Relaxed surfaces of MgNaBi (Pbca)

Miller indices refer to the conventional cell with roughly a = 10.0 Å, b = 8.4 Å, c = 8.0 Å. A slab's termination, or an adsorbate's site, needn't be the most stable one. Unless it was free, the lattice is the bulk crystal's, which may come from another functional.

A (001) slab (16 Bi, 16 Mg and 16 Na atoms), relaxed in r2SCAN:
48
Lattice="8.4673 0 0 0 9.9684 0 0 0 30.6138" pbc="T T F"
Na 6.198 6.306 7.704
Na 1.965 8.647 7.704
Bi 0.621 6.178 9.057
Bi 4.855 8.774 9.057
Mg 3.524 1.364 9.202
Mg 7.757 3.621 9.202
Bi 0.698 1.182 9.577
Bi 4.932 3.802 9.577
Mg 3.47 6.328 9.981
Mg 7.703 8.624 9.981
Na 6.021 0.994 11.339
Na 1.788 3.99 11.339
Na 6.656 6.083 11.483
Na 2.423 8.869 11.483
Mg 0.689 1.278 12.641
Mg 4.923 3.706 12.641
Bi 3.483 6.264 13.069
Bi 7.717 8.689 13.069
Bi 3.502 1.296 13.581
Bi 7.735 3.688 13.581
Mg 0.666 6.267 13.99
Mg 4.899 8.685 13.99
Na 6.748 1.019 15.256
Na 2.515 3.965 15.256
Na 5.953 6.004 15.358
Na 1.719 8.949 15.358
Mg 3.568 1.283 16.623
Mg 7.802 3.701 16.623
Bi 0.732 6.28 17.032
Bi 4.966 8.672 17.032
Bi 0.75 1.28 17.545
Bi 4.984 3.704 17.545
Mg 3.545 6.263 17.973
Mg 7.778 8.69 17.973
Na 6.045 1.099 19.13
Na 1.811 3.885 19.13
Na 6.68 5.978 19.275
Na 2.446 8.974 19.275
Mg 0.764 1.344 20.632
Mg 4.998 3.64 20.632
Bi 3.535 6.166 21.037
Bi 7.769 8.786 21.037
Mg 0.71 6.348 21.411
Mg 4.944 8.605 21.411
Bi 3.612 1.194 21.557
Bi 7.846 3.79 21.557
Na 6.503 1.321 22.909
Na 2.269 3.663 22.909

A (001) slab (16 Bi, 16 Mg and 16 Na atoms), relaxed in r2SCAN:
48
Lattice="8.4673 0 0 0 9.9684 0 0 0 30.1243" pbc="T T F"
Bi 0.754 0.788 7.182
Bi 4.988 4.196 7.182
Na 3.627 1.533 7.606
Na 7.861 3.451 7.606
Mg 3.036 5.354 8.58
Mg 7.27 9.598 8.58
Na 6.24 6.264 9.413
Na 2.007 8.689 9.413
Mg 0.777 1.573 10.106
Mg 5.011 3.411 10.106
Bi 3.285 6.319 11.141
Bi 7.519 8.634 11.141
Bi 3.421 1.265 11.291
Bi 7.655 3.719 11.291
Mg 0.485 6.204 11.848
Mg 4.719 8.748 11.848
Na 6.581 1.151 12.932
Na 2.348 3.834 12.932
Na 5.855 6.032 13.165
Na 1.622 8.92 13.165
Mg 3.424 1.26 14.401
Mg 7.658 3.724 14.401
Bi 0.579 6.274 14.866
Bi 4.812 8.678 14.866
Bi 0.579 1.29 15.259
Bi 4.812 3.694 15.259
Mg 3.424 6.244 15.723
Mg 7.658 8.708 15.723
Na 5.855 1.048 16.96
Na 1.622 3.936 16.96
Na 6.581 6.135 17.192
Na 2.348 8.818 17.192
Mg 0.485 1.22 18.276
Mg 4.719 3.764 18.276
Bi 3.421 6.25 18.834
Bi 7.655 8.703 18.834
Bi 3.285 1.334 18.983
Bi 7.519 3.65 18.983
Mg 0.777 6.558 20.018
Mg 5.011 8.395 20.018
Na 6.24 1.28 20.712
Na 2.007 3.705 20.712
Mg 3.036 0.37 21.544
Mg 7.27 4.614 21.544
Na 3.627 6.517 22.519
Na 7.861 8.435 22.519
Bi 0.754 5.772 22.943
Bi 4.988 9.181 22.943

A (010) slab (16 Bi, 16 Mg and 16 Na atoms), relaxed in r2SCAN:
48
Lattice="7.9306 0 0 0 9.9684 0 0 0 30.9668" pbc="T T F"
Na 0.189 4.099 7.471
Na 3.777 9.083 7.471
Bi 1.794 1.38 8.258
Bi 2.172 6.364 8.258
Mg 6.976 1.236 8.818
Mg 4.92 6.221 8.818
Mg 2.698 3.787 9.663
Mg 1.268 8.771 9.663
Bi 5.737 3.668 9.827
Bi 6.159 8.653 9.827
Na 3.921 1.058 10.824
Na 0.045 6.042 10.824
Na 0.107 0.909 11.857
Na 3.859 5.893 11.857
Bi 1.738 3.645 12.607
Bi 2.228 8.629 12.607
Mg 6.665 3.702 12.668
Mg 5.231 8.686 12.668
Mg 2.67 1.229 14.047
Mg 1.295 6.213 14.047
Bi 5.686 1.283 14.098
Bi 6.21 6.267 14.098
Na 4.01 3.915 15.107
Na 7.886 8.899 15.107
Na 0.044 3.915 15.859
Na 3.921 8.899 15.859
Mg 6.636 1.229 16.919
Bi 1.721 1.283 16.869
Mg 5.26 6.213 16.919
Bi 2.245 6.267 16.869
Mg 2.7 3.702 18.299
Mg 1.265 8.686 18.299
Bi 5.703 3.645 18.36
Bi 6.193 8.629 18.36
Na 4.072 0.909 19.11
Na 7.824 5.893 19.11
Na 7.886 1.058 20.143
Na 4.01 6.042 20.143
Bi 1.771 3.668 21.14
Bi 2.194 8.653 21.14
Mg 6.663 3.787 21.303
Mg 5.233 8.771 21.303
Mg 3.011 1.236 22.149
Mg 0.954 6.221 22.149
Bi 5.759 1.38 22.708
Bi 6.137 6.364 22.708
Na 4.154 4.099 23.496
Na 7.742 9.083 23.496

A (011) slab (16 Bi, 16 Mg and 16 Na atoms), relaxed in r2SCAN with the first 24 atoms held:
48
Lattice="9.9684 0 0 0 11.6013 0 0 0 27.4159" pbc="T T F"
Mg 3.71 10.278 11.324
Bi 6.284 4.804 11.543
Bi 1.3 5.185 11.95
Na 1.017 1.809 11.967
Na 8.952 7.656 12.016
Mg 3.71 3.508 12.232
Mg 8.695 11.183 12.29
Na 3.967 7.035 12.506
Na 6.001 1.281 12.555
Bi 6.284 9.506 12.572
Bi 1.3 9.887 12.979
Mg 8.695 4.413 13.198
Mg 1.274 7.189 14.218
Bi 8.669 1.714 14.437
Bi 3.684 2.095 14.844
Na 6.001 4.566 14.91
Na 3.967 10.321 14.861
Mg 1.274 0.418 15.126
Mg 6.258 8.093 15.184
Na 1.017 3.945 15.4
Na 8.952 9.792 15.449
Bi 8.669 6.416 15.466
Bi 3.684 6.797 15.873
Mg 6.258 1.323 16.092
Na 4.907 11.167 8.031
Bi 8.87 7.736 8.656
Bi 3.806 8.35 8.946
Na 1.083 10.724 8.912
Na 3.524 5.035 9.307
Bi 8.577 1.053 9.628
Na 8.993 4.635 9.628
Mg 7.66 10.008 9.718
Mg 6.123 2.446 9.823
Bi 3.478 1.476 10.022
Mg 6.282 7.366 10.122
Mg 1.372 7.643 10.218
Mg 8.596 3.958 17.197
Mg 3.686 4.235 17.294
Bi 6.49 10.125 17.394
Mg 3.846 9.156 17.593
Mg 2.309 1.594 17.698
Na 0.976 6.966 17.787
Bi 1.392 10.548 17.788
Na 6.445 6.567 18.109
Na 8.885 0.877 18.504
Bi 6.162 3.251 18.47
Bi 1.098 3.865 18.76
Na 5.062 0.435 19.385

A (100) slab (16 Bi, 16 Mg and 16 Na atoms), relaxed in r2SCAN:
48
Lattice="7.9306 0 0 0 8.4673 0 0 0 32.3724" pbc="T T F"
Bi 6.227 4.894 7.326
Bi 2.262 7.807 7.326
Mg 1.119 5.189 7.63
Mg 5.084 7.512 7.63
Na 0.088 1.645 7.696
Na 4.053 2.588 7.696
Na 3.935 5.808 9.794
Na 7.901 6.893 9.794
Mg 2.717 0.573 9.936
Mg 6.682 3.66 9.936
Bi 5.729 0.8 9.957
Bi 1.764 3.433 9.957
Mg 2.639 4.886 12.439
Bi 5.689 4.987 12.412
Bi 1.724 7.714 12.412
Mg 6.604 7.815 12.439
Na 3.994 1.74 12.644
Na 0.029 2.493 12.644
Na 7.907 5.948 14.709
Na 3.941 6.753 14.709
Mg 1.32 0.658 14.968
Bi 6.222 0.765 14.989
Bi 2.257 3.469 14.989
Mg 5.285 3.575 14.968
Mg 1.32 4.892 17.405
Bi 6.222 4.999 17.384
Bi 2.257 7.702 17.384
Mg 5.285 7.809 17.405
Na 7.907 1.715 17.663
Na 3.941 2.519 17.663
Na 3.994 5.974 19.728
Na 0.029 6.727 19.728
Mg 2.639 0.652 19.934
Mg 6.604 3.582 19.934
Bi 5.689 0.754 19.961
Bi 1.724 3.48 19.961
Mg 2.717 4.807 22.436
Bi 5.729 5.034 22.415
Bi 1.764 7.667 22.415
Mg 6.682 7.894 22.436
Na 3.935 1.574 22.579
Na 7.901 2.66 22.579
Mg 1.119 0.956 24.742
Mg 5.084 3.278 24.742
Na 0.088 5.879 24.676
Na 4.053 6.822 24.676
Bi 6.227 0.66 25.046
Bi 2.262 3.573 25.046
